Relaxed structures from a DFT study of Al on Ga's site at the threading edge (a-type) dislocation in GaN (P63mc)

They can include metastable forms and reference structures, such as a clean host or a free molecule. Learned potentials proposed many of the starting structures, and made any amorphous part.

The defect in the dipole's cell (AlGa339N340, charge +1, net moment 1 μB), relaxed in r2SCAN:
680
Lattice="27.1054 0 -0.0001 1.511 27.6512 -0.0001 0 0 10.3674" pbc="T T T"
Ga 16.191 1.607 -0.001
Ga 22.857 1.599 -0.001
Ga 12.822 1.765 0.001
Ga 26.246 1.752 0.001
Ga 2.555 1.932 0.003
Ga 9.427 1.943 0.002
Ga 5.995 2.115 0.001
Ga 4.122 4.726 0.007
Ga 7.866 4.743 0.007
Ga 1.943 7.351 0.004
Ga 10.044 7.4 0.004
Ga 17.973 9.805 -0.001
Ga 24.163 9.85 0
Ga 14.912 9.943 0
Ga 27.191 10.046 0.002
Ga 11.899 10.132 0.002
Ga 3.006 10.382 0.001
Ga 8.974 10.422 0.002
Ga 13.503 12.897 0
Ga 1.44 13.063 0
Ga 10.53 13.129 0.002
Ga 4.448 13.276 0.003
Ga 7.516 13.296 0.003
Ga 12.081 15.866 0.002
Ga 2.892 15.98 0.002
Ga 9.048 16.021 0.003
Ga 5.968 16.063 0.003
Ga 16.732 18.417 0.002
Ga 25.327 18.48 0.003
Ga 13.7 18.606 0.002
Ga 1.27 18.687 0.002
Ga 4.377 18.801 0.002
Ga 7.507 18.82 0.003
Ga 10.624 18.75 0.003
Ga 9.116 21.545 0
Ga 12.334 21.451 -0.001
Ga 5.894 21.562 0
Ga 21.032 23.692 0.005
Ga 17.525 23.889 0.004
Ga 24.548 23.913 0.003
Ga 14.14 24.078 0
Ga 27.952 24.105 0
Ga 4.199 24.246 -0.001
Ga 10.807 24.229 0
Ga 7.506 24.287 0
Ga 19.346 26.486 -0.001
Ga 22.718 26.489 0
Ga 15.941 26.657 0.002
Ga 26.14 26.665 0.002
Ga 2.444 26.844 0.001
Ga 12.553 26.838 0.001
Ga 5.835 26.993 0
Ga 9.176 26.991 0
N 17.975 9.811 1.944
N 21.077 9.775 1.943
N 24.172 9.855 1.944
N 14.903 9.951 1.947
N 11.874 10.142 1.948
N 27.213 10.051 1.945
N 3.036 10.378 1.932
N 8.941 10.42 1.932
N 5.987 10.658 1.909
N 19.524 12.555 1.933
N 22.573 12.578 1.933
N 16.502 12.702 1.939
N 25.581 12.774 1.938
N 13.507 12.914 1.945
N 1.434 13.069 1.939
N 10.532 13.137 1.941
N 4.436 13.299 1.933
N 7.527 13.319 1.934
N 21.033 15.284 1.916
N 18.049 15.427 1.925
N 24.017 15.473 1.925
N 15.083 15.684 1.942
N 26.97 15.785 1.939
N 12.087 15.881 1.943
N 2.884 15.994 1.94
N 9.058 16.035 1.942
N 5.969 16.073 1.941
N 19.587 18.122 1.897
N 22.463 18.116 1.884
N 16.697 18.438 1.941
N 25.354 18.5 1.939
N 13.684 18.623 1.944
N 1.282 18.699 1.942
N 4.382 18.805 1.945
N 7.51 18.825 1.946
N 10.622 18.76 1.946
N 18.664 21.104 1.929
N 23.423 21.164 1.915
N 15.486 21.307 1.938
N 26.585 21.351 1.939
N 2.685 21.49 1.949
N 12.309 21.453 1.95
N 19.52 1.526 1.964
N 16.193 1.583 1.965
N 22.856 1.571 1.965
N 12.818 1.744 1.966
N 26.251 1.727 1.965
N 2.562 1.914 1.97
N 9.42 1.928 1.97
N 5.995 2.09 1.978
N 17.881 4.275 1.959
N 21.164 4.261 1.959
N 24.472 4.333 1.961
N 14.586 4.368 1.962
N 0.732 4.494 1.966
N 11.241 4.533 1.967
N 4.17 4.71 1.979
N 7.816 4.729 1.979
N 19.523 7.006 1.953
N 22.734 7.027 1.953
N 16.32 7.071 1.954
N 25.959 7.142 1.956
N 13.116 7.21 1.958
N 2.102 7.358 1.963
N 9.882 7.41 1.964
N 5.213 7.799 1.97
N 6.778 7.81 1.971
N 9.111 21.542 1.952
N 5.901 21.556 1.952
N 21.032 23.623 1.986
N 17.514 23.866 1.97
N 24.564 23.894 1.968
N 14.13 24.065 1.961
N 27.964 24.087 1.96
N 4.203 24.229 1.96
N 10.804 24.216 1.96
N 7.507 24.274 1.96
N 19.351 26.451 1.971
N 22.713 26.453 1.971
N 15.941 26.631 1.966
N 26.143 26.636 1.965
N 2.447 26.819 1.964
N 12.551 26.818 1.964
N 5.833 26.973 1.967
N 9.179 26.972 1.967
Ga 17.851 0.664 2.592
Ga 21.191 0.664 2.591
Ga 14.475 0.82 2.593
Ga 24.584 0.821 2.593
Ga 0.887 1.001 2.595
Ga 11.086 1.003 2.595
Ga 4.307 1.17 2.593
Ga 7.681 1.171 2.593
Ga 16.219 3.432 2.592
Ga 19.52 3.374 2.591
Ga 22.827 3.417 2.592
Ga 12.885 3.583 2.593
Ga 26.182 3.562 2.593
Ga 2.48 3.748 2.598
Ga 9.502 3.766 2.598
Ga 5.995 3.961 2.6
Ga 17.908 6.118 2.592
Ga 21.134 6.103 2.591
Ga 14.686 6.212 2.592
Ga 24.371 6.173 2.591
Ga 0.526 6.327 2.589
Ga 11.451 6.371 2.589
Ga 3.822 6.527 2.591
Ga 8.17 6.549 2.592
Ga 19.519 8.845 2.592
Ga 16.401 8.912 2.594
Ga 22.648 8.865 2.593
Ga 25.755 8.979 2.595
Ga 13.324 9.054 2.595
Ga 1.697 9.186 2.598
Ga 10.293 9.246 2.598
Ga 4.609 9.56 2.581
Ga 7.379 9.577 2.581
Ga 17.977 11.644 2.592
Ga 21.056 11.604 2.591
Ga 24.13 11.688 2.592
Ga 14.945 11.797 2.593
Ga 27.149 11.898 2.592
Ga 11.947 11.998 2.594
Ga 3.004 12.207 2.593
Ga 8.974 12.25 2.593
Ga 5.987 12.422 2.592
Ga 19.508 14.369 2.589
Ga 22.574 14.394 2.588
Ga 16.498 14.537 2.589
Ga 25.579 14.608 2.588
Ga 13.524 14.766 2.591
Ga 1.434 14.905 2.592
Ga 10.53 14.974 2.593
Ga 4.444 15.109 2.595
Ga 7.507 15.13 2.595
Ga 21.031 17.07 2.575
Ga 18.056 17.238 2.588
Ga 24.008 17.288 2.588
Ga 15.128 17.531 2.593
Ga 26.934 17.624 2.592
Ga 12.114 17.721 2.592
Ga 2.86 17.82 2.593
Ga 5.952 17.897 2.593
Ga 9.052 17.861 2.593
Al 19.755 19.81 2.615
Ga 22.219 19.88 2.6
Ga 16.957 20.27 2.587
Ga 25.096 20.323 2.585
Ga 1.125 20.525 2.584
Ga 13.848 20.456 2.585
Ga 4.311 20.634 2.588
Ga 10.687 20.592 2.588
Ga 7.504 20.655 2.589
Ga 19.159 22.893 2.602
Ga 22.913 22.929 2.6
Ga 15.752 23.123 2.589
Ga 26.328 23.163 2.587
Ga 2.568 23.317 2.588
Ga 12.428 23.282 2.588
Ga 5.866 23.389 2.589
Ga 9.143 23.375 2.589
Ga 21.031 25.531 2.592
Ga 17.6 25.706 2.59
Ga 24.474 25.727 2.59
Ga 14.203 25.897 2.591
Ga 27.889 25.916 2.591
Ga 4.169 26.066 2.591
Ga 7.506 26.114 2.591
Ga 10.836 26.054 2.591
N 19.762 19.794 4.428
N 17.91 6.123 4.545
N 21.129 6.11 4.545
N 14.702 6.214 4.545
N 24.355 6.18 4.544
N 0.464 6.322 4.541
N 11.515 6.361 4.542
N 3.629 6.502 4.536
N 8.367 6.523 4.537
N 19.516 8.838 4.537
N 16.399 8.901 4.537
N 22.646 8.859 4.536
N 13.331 9.036 4.538
N 25.749 8.965 4.536
N 1.679 9.163 4.536
N 10.316 9.22 4.538
N 4.563 9.557 4.507
N 7.43 9.576 4.508
N 17.966 11.626 4.531
N 21.057 11.59 4.529
N 24.143 11.669 4.53
N 14.93 11.773 4.534
N 27.167 11.872 4.533
N 11.934 11.972 4.537
N 3.012 12.192 4.525
N 8.971 12.235 4.527
N 5.989 12.393 4.514
N 19.497 14.346 4.519
N 22.588 14.368 4.518
N 16.478 14.509 4.527
N 25.604 14.581 4.526
N 13.508 14.739 4.536
N 1.451 14.885 4.531
N 10.517 14.955 4.534
N 4.454 15.089 4.529
N 7.5 15.11 4.53
N 21.035 17.027 4.491
N 18.043 17.207 4.513
N 24.026 17.255 4.513
N 15.123 17.509 4.535
N 26.942 17.606 4.532
N 12.106 17.704 4.538
N 2.866 17.807 4.535
N 9.045 17.849 4.537
N 5.951 17.888 4.536
N 22.287 19.826 4.479
N 16.973 20.264 4.538
N 25.086 20.323 4.535
N 1.126 20.525 4.541
N 13.847 20.453 4.543
N 4.311 20.637 4.543
N 10.683 20.591 4.544
N 7.501 20.657 4.544
N 17.846 0.69 4.559
N 21.195 0.692 4.559
N 14.469 0.853 4.556
N 24.588 0.858 4.556
N 0.892 1.04 4.558
N 11.081 1.037 4.559
N 4.314 1.212 4.564
N 7.674 1.211 4.564
N 19.519 3.392 4.552
N 22.829 3.44 4.553
N 16.216 3.451 4.553
N 12.885 3.604 4.555
N 26.181 3.588 4.554
N 2.479 3.778 4.564
N 9.503 3.792 4.564
N 5.996 4.032 4.579
N 19.172 22.934 4.57
N 22.898 22.965 4.568
N 15.756 23.142 4.558
N 26.324 23.187 4.556
N 2.568 23.339 4.552
N 12.426 23.3 4.553
N 5.866 23.407 4.55
N 9.141 23.392 4.551
N 21.031 25.56 4.568
N 17.596 25.744 4.558
N 24.477 25.767 4.557
N 14.199 25.93 4.556
N 27.892 25.953 4.555
N 4.174 26.1 4.556
N 7.505 26.141 4.556
N 10.829 26.085 4.557
Ga 19.52 1.547 5.182
Ga 16.191 1.607 5.183
Ga 22.857 1.599 5.183
Ga 12.821 1.767 5.184
Ga 26.247 1.755 5.184
Ga 2.557 1.937 5.185
Ga 9.425 1.947 5.185
Ga 5.995 2.114 5.185
Ga 17.882 4.288 5.181
Ga 21.16 4.277 5.181
Ga 14.594 4.381 5.181
Ga 24.463 4.35 5.181
Ga 0.709 4.503 5.183
Ga 11.263 4.537 5.182
Ga 4.131 4.715 5.196
Ga 7.857 4.733 5.196
Ga 19.521 7.01 5.181
Ga 22.719 7.033 5.181
Ga 16.332 7.072 5.181
Ga 25.912 7.143 5.18
Ga 13.163 7.206 5.18
Ga 1.944 7.348 5.183
Ga 10.044 7.399 5.184
Ga 4.797 7.805 5.175
Ga 7.197 7.824 5.175
Ga 17.973 9.803 5.183
Ga 21.074 9.77 5.183
Ga 24.165 9.848 5.184
Ga 14.908 9.939 5.184
Ga 27.196 10.042 5.186
Ga 11.895 10.13 5.186
Ga 3.003 10.391 5.186
Ga 8.978 10.432 5.187
Ga 5.99 10.627 5.186
Ga 19.518 12.541 5.183
Ga 22.578 12.564 5.183
Ga 16.491 12.684 5.183
Ga 25.592 12.758 5.183
Ga 13.5 12.894 5.183
Ga 1.442 13.061 5.183
Ga 10.528 13.128 5.185
Ga 4.447 13.285 5.187
Ga 7.518 13.306 5.188
Ga 21.036 15.262 5.177
Ga 18.037 15.404 5.183
Ga 24.031 15.451 5.182
Ga 15.073 15.661 5.181
Ga 26.982 15.768 5.181
Ga 12.078 15.864 5.185
Ga 2.894 15.982 5.186
Ga 9.048 16.023 5.187
Ga 5.969 16.066 5.187
Ga 19.608 18.077 5.18
Ga 22.447 18.09 5.182
Ga 16.708 18.416 5.177
Ga 25.346 18.482 5.176
Ga 13.685 18.607 5.185
Ga 1.282 18.689 5.185
Ga 4.382 18.802 5.186
Ga 7.507 18.822 5.186
Ga 10.618 18.751 5.186
Ga 18.68 21.118 5.179
Ga 23.388 21.162 5.186
Ga 15.489 21.304 5.19
Ga 26.581 21.353 5.187
Ga 2.683 21.498 5.183
Ga 9.109 21.548 5.184
Ga 12.308 21.455 5.184
Ga 5.899 21.564 5.184
Ga 21.031 23.671 5.194
Ga 17.51 23.904 5.188
Ga 24.565 23.931 5.188
Ga 14.129 24.089 5.184
Ga 27.964 24.116 5.184
Ga 10.802 24.234 5.184
Ga 4.203 24.251 5.183
Ga 7.506 24.29 5.184
Ga 19.346 26.482 5.183
Ga 22.718 26.485 5.182
Ga 15.937 26.663 5.185
Ga 26.145 26.671 5.185
Ga 2.447 26.85 5.185
Ga 12.549 26.844 5.185
Ga 5.836 26.996 5.184
Ga 9.175 26.994 5.184
N 19.52 1.527 7.147
N 16.192 1.585 7.149
N 22.857 1.572 7.148
N 12.817 1.746 7.149
N 26.252 1.728 7.149
N 17.881 4.275 7.143
N 21.164 4.262 7.143
N 24.472 4.334 7.145
N 14.585 4.369 7.146
N 19.523 7.006 7.136
N 22.734 7.028 7.136
N 16.32 7.071 7.137
N 25.959 7.142 7.138
N 13.115 7.21 7.14
N 2.101 7.36 7.137
N 9.883 7.412 7.138
N 5.207 7.797 7.122
N 6.785 7.808 7.122
N 17.975 9.812 7.128
N 21.077 9.776 7.127
N 24.172 9.855 7.127
N 14.902 9.951 7.131
N 11.873 10.142 7.131
N 27.215 10.05 7.128
N 3.036 10.377 7.112
N 8.941 10.42 7.113
N 5.988 10.654 7.098
N 19.525 12.557 7.117
N 22.573 12.579 7.117
N 16.5 12.7 7.124
N 25.583 12.771 7.122
N 13.506 12.913 7.128
N 1.436 13.067 7.121
N 10.532 13.136 7.123
N 4.437 13.297 7.117
N 7.526 13.318 7.118
N 21.036 15.29 7.097
N 18.043 15.425 7.116
N 24.024 15.468 7.113
N 15.08 15.683 7.126
N 26.974 15.783 7.122
N 12.086 15.88 7.127
N 2.886 15.993 7.124
N 9.057 16.034 7.126
N 5.97 16.072 7.125
N 19.571 18.105 7.091
N 22.486 18.12 7.092
N 16.686 18.439 7.12
N 25.369 18.499 7.116
N 13.678 18.623 7.128
N 1.289 18.699 7.126
N 4.385 18.805 7.129
N 7.51 18.825 7.13
N 10.62 18.76 7.13
N 18.561 21.152 7.117
N 23.496 21.18 7.122
N 15.468 21.305 7.142
N 26.603 21.35 7.139
N 2.691 21.49 7.136
N 9.11 21.543 7.137
N 12.302 21.453 7.137
N 5.902 21.557 7.137
N 14.127 24.068 7.145
N 27.966 24.089 7.144
N 4.204 24.23 7.144
N 10.803 24.217 7.144
N 7.507 24.275 7.144
N 15.937 26.637 7.15
N 26.145 26.639 7.149
N 2.447 26.82 7.148
N 12.55 26.819 7.148
N 2.562 1.913 7.152
N 9.42 1.928 7.152
N 5.995 2.091 7.161
N 0.732 4.496 7.15
N 11.24 4.535 7.151
N 4.17 4.708 7.164
N 7.816 4.727 7.165
N 21.031 23.629 7.167
N 17.503 23.885 7.153
N 24.569 23.905 7.152
N 19.349 26.455 7.154
N 22.715 26.456 7.154
N 5.833 26.973 7.151
N 9.179 26.973 7.151
Ga 19.912 19.939 7.641
Ga 22.147 19.958 7.636
Ga 21.034 17.088 7.75
Ga 17.851 0.666 7.775
Ga 21.191 0.666 7.774
Ga 14.473 0.824 7.777
Ga 24.584 0.823 7.777
Ga 0.887 1.001 7.779
Ga 11.086 1.003 7.779
Ga 4.307 1.17 7.778
Ga 7.681 1.171 7.778
Ga 16.219 3.433 7.776
Ga 19.52 3.375 7.775
Ga 22.827 3.418 7.775
Ga 12.885 3.584 7.778
Ga 26.181 3.562 7.778
Ga 2.477 3.744 7.787
Ga 9.505 3.761 7.787
Ga 5.995 3.959 7.793
Ga 17.908 6.118 7.775
Ga 21.134 6.103 7.775
Ga 14.687 6.212 7.776
Ga 24.371 6.173 7.776
Ga 0.522 6.327 7.779
Ga 11.454 6.372 7.779
Ga 3.795 6.511 7.792
Ga 8.197 6.534 7.793
Ga 19.519 8.845 7.776
Ga 16.401 8.913 7.778
Ga 22.648 8.866 7.777
Ga 25.755 8.979 7.78
Ga 13.324 9.055 7.78
Ga 1.696 9.187 7.787
Ga 10.295 9.247 7.787
Ga 4.605 9.574 7.795
Ga 7.384 9.591 7.795
Ga 17.978 11.645 7.775
Ga 21.056 11.606 7.774
Ga 24.13 11.689 7.776
Ga 14.944 11.796 7.777
Ga 27.15 11.896 7.777
Ga 11.947 11.998 7.778
Ga 3.004 12.208 7.781
Ga 8.975 12.251 7.782
Ga 5.987 12.423 7.786
Ga 19.511 14.375 7.769
Ga 22.573 14.397 7.769
Ga 16.496 14.536 7.774
Ga 25.583 14.606 7.773
Ga 13.523 14.765 7.774
Ga 1.436 14.904 7.775
Ga 10.53 14.973 7.777
Ga 4.445 15.108 7.78
Ga 7.507 15.129 7.78
Ga 18.052 17.248 7.765
Ga 24.018 17.29 7.763
Ga 15.126 17.532 7.772
Ga 26.939 17.623 7.772
Ga 12.111 17.72 7.775
Ga 2.863 17.819 7.777
Ga 5.953 17.897 7.777
Ga 9.051 17.861 7.777
Ga 16.962 20.261 7.775
Ga 25.104 20.314 7.775
Ga 1.133 20.523 7.774
Ga 13.842 20.454 7.774
Ga 4.314 20.633 7.774
Ga 10.684 20.591 7.774
Ga 7.504 20.655 7.775
Ga 19.149 22.905 7.772
Ga 22.917 22.931 7.773
Ga 15.752 23.123 7.77
Ga 26.328 23.163 7.769
Ga 2.568 23.317 7.772
Ga 12.427 23.283 7.772
Ga 5.867 23.389 7.773
Ga 9.142 23.376 7.773
Ga 21.031 25.535 7.771
Ga 17.597 25.716 7.777
Ga 24.475 25.732 7.776
Ga 14.203 25.898 7.776
Ga 27.889 25.916 7.776
Ga 4.169 26.066 7.775
Ga 7.506 26.114 7.775
Ga 10.836 26.055 7.775
N 17.846 0.692 9.742
N 21.196 0.694 9.742
N 14.471 0.849 9.741
N 24.586 0.853 9.74
N 0.889 1.034 9.742
N 11.083 1.031 9.743
N 4.314 1.208 9.748
N 7.675 1.207 9.748
N 19.519 3.392 9.736
N 22.829 3.44 9.736
N 16.217 3.45 9.737
N 12.887 3.602 9.739
N 26.178 3.585 9.738
N 2.473 3.768 9.749
N 9.509 3.782 9.75
N 17.911 6.123 9.729
N 21.128 6.11 9.728
N 14.707 6.214 9.729
N 24.351 6.179 9.728
N 0.452 6.324 9.728
N 11.528 6.363 9.729
N 3.569 6.493 9.715
N 8.429 6.513 9.715
N 19.515 8.839 9.72
N 16.401 8.902 9.721
N 22.644 8.86 9.72
N 13.338 9.039 9.722
N 25.744 8.967 9.72
N 1.666 9.165 9.721
N 10.328 9.221 9.723
N 4.541 9.539 9.698
N 7.451 9.556 9.698
N 17.967 11.627 9.714
N 21.056 11.591 9.713
N 24.141 11.671 9.714
N 14.935 11.779 9.719
N 27.16 11.879 9.718
N 11.939 11.975 9.721
N 3.005 12.193 9.711
N 8.976 12.234 9.713
N 5.988 12.376 9.703
N 19.499 14.345 9.701
N 22.588 14.367 9.701
N 16.49 14.524 9.713
N 25.592 14.595 9.712
N 13.514 14.744 9.72
N 1.445 14.889 9.715
N 10.52 14.957 9.718
N 4.453 15.085 9.714
N 7.499 15.106 9.715
N 21.037 17.009 9.668
N 18.082 17.245 9.698
N 23.995 17.288 9.694
N 15.145 17.516 9.719
N 26.923 17.612 9.716
N 12.116 17.707 9.723
N 2.858 17.808 9.72
N 9.048 17.849 9.722
N 5.949 17.887 9.721
N 20.25 19.859 9.706
N 21.818 19.871 9.702
N 17.127 20.251 9.734
N 24.944 20.306 9.73
N 13.896 20.45 9.733
N 28.187 20.523 9.731
N 4.298 20.636 9.729
N 10.698 20.59 9.73
N 7.502 20.657 9.729
N 19.205 22.933 9.747
N 22.863 22.959 9.744
N 15.777 23.133 9.739
N 26.304 23.176 9.737
N 2.56 23.335 9.735
N 12.435 23.296 9.736
N 5.864 23.404 9.734
N 9.143 23.389 9.735
N 21.032 25.572 9.75
N 17.602 25.736 9.745
N 24.47 25.756 9.744
N 14.204 25.922 9.741
N 27.886 25.944 9.74
N 4.172 26.096 9.741
N 7.505 26.138 9.74
N 10.832 26.081 9.741
N 5.996 4.028 9.766
Ga 4.88 7.72 10.286
Ga 7.114 7.735 10.287
Ga 19.65 18.098 10.343
Ga 22.413 18.116 10.337
Ga 19.52 1.548 10.366
Ga 17.882 4.288 10.365
Ga 21.16 4.277 10.365
Ga 14.595 4.381 10.364
Ga 24.462 4.35 10.365
Ga 0.707 4.505 10.364
Ga 11.266 4.54 10.364
Ga 19.521 7.011 10.365
Ga 22.718 7.033 10.364
Ga 16.334 7.072 10.364
Ga 25.908 7.144 10.364
Ga 13.168 7.208 10.364
Ga 21.073 9.771 10.366
Ga 5.989 10.588 10.359
Ga 19.518 12.541 10.365
Ga 22.578 12.564 10.366
Ga 16.496 12.692 10.366
Ga 25.586 12.766 10.366
Ga 21.037 15.255 10.361
Ga 18.053 15.421 10.36
Ga 24.017 15.467 10.361
Ga 15.079 15.665 10.366
Ga 26.978 15.772 10.366
Ga 18.859 21.102 10.363
Ga 23.206 21.13 10.354
Ga 15.568 21.29 10.358
Ga 26.507 21.339 10.36
Ga 2.659 21.494 10.366
